Relaxed point defects in V8C7 (P4332)

Each is one defect in a periodic cell, named by the atoms that it adds and removes. Nearby atoms may have rearranged, and its site needn't be the most stable one. Unless it was free, the lattice is the bulk crystal's, which may come from another functional.

As in place of one C atom (AsC27V32), relaxed in LDA:
60
Lattice="8.1812 0 0 0 8.1812 0 8.1812 8.1812 8.1812" pbc="T T T"
V 1.07 7.171 0.902
C 5.113 1.029 1.016
C 3.094 3.046 1.011
V 4.978 3.028 1.017
C 5.152 5.093 1.029
C 9.207 5.118 1.041
V 7.209 5.259 1.047
C 3.065 7.17 1.033
V 5.091 7.183 1.007
C 9.204 9.19 1.036
V 3.056 5.15 1.053
C 7.186 7.153 1.059
V 7.175 9.047 1.071
V 1.207 3.046 1.194
V 3.051 9.156 1.179
V 5.137 5.073 2.92
V 9.187 4.988 3.034
V 5.135 9.219 3.044
C 5.122 3.073 3.062
C 9.171 3.068 3.059
C 7.159 5.117 3.063
C 11.258 5.126 3.08
V 3.215 7.115 3.091
C 5.113 7.127 3.1
V 7.011 7.135 3.111
C 7.162 9.194 3.056
C 11.221 9.168 3.074
V 9.156 9.325 3.056
V 3.112 11.276 3.102
V 7.102 11.268 3.19
V 11.199 9.18 4.967
V 9.215 11.23 4.952
C 9.204 5.147 5.08
V 11.105 5.145 5.068
V 7.303 5.159 5.082
C 7.15 7.146 5.1
C 11.249 7.163 5.11
V 7.171 9.174 5.077
C 9.201 9.186 5.108
C 13.255 9.198 5.134
V 13.247 11.091 5.103
C 7.114 11.278 5.075
C 11.258 11.257 5.119
V 9.22 7.193 5.238
V 13.271 7.306 5.153
V 6.984 11.298 6.96
V 11.424 11.447 7.109
C 11.293 13.333 7.13
V 11.306 15.218 7.14
V 15.296 15.306 7.132
C 9.237 7.167 7.158
C 13.286 7.164 7.153
V 9.019 9.032 7.181
V 13.429 9.209 7.199
C 15.314 9.215 7.181
As 9.204 11.215 7.192
C 13.294 11.254 7.154
C 15.331 13.289 7.15
V 9.192 13.455 7.177
V 13.342 13.305 7.316
